Relaxed structures: Na4SrCS

In Na4SrCS, every Na atom was replaced by K or Cu. Each began in the structure of Na4SrCS, and the atoms and the lattice relaxed within its symmetry.

Cu4SrCS (P-6m2), unstable to distortion according to a learned potential, relaxed in PBEsol (GPAW):
{"group": "P-6m2", "cell": {"a": 4.525, "c": 6.607}, "sites": [["C", "1f", "2/3", "1/3", 0.5], ["Cu", "2h", "1/3", "2/3", 0.3203], ["Cu", "2i", "2/3", "1/3", 0.2129], ["S", "1c", "1/3", "2/3", 0], ["Sr", "1b", 0, 0, 0.5]]}
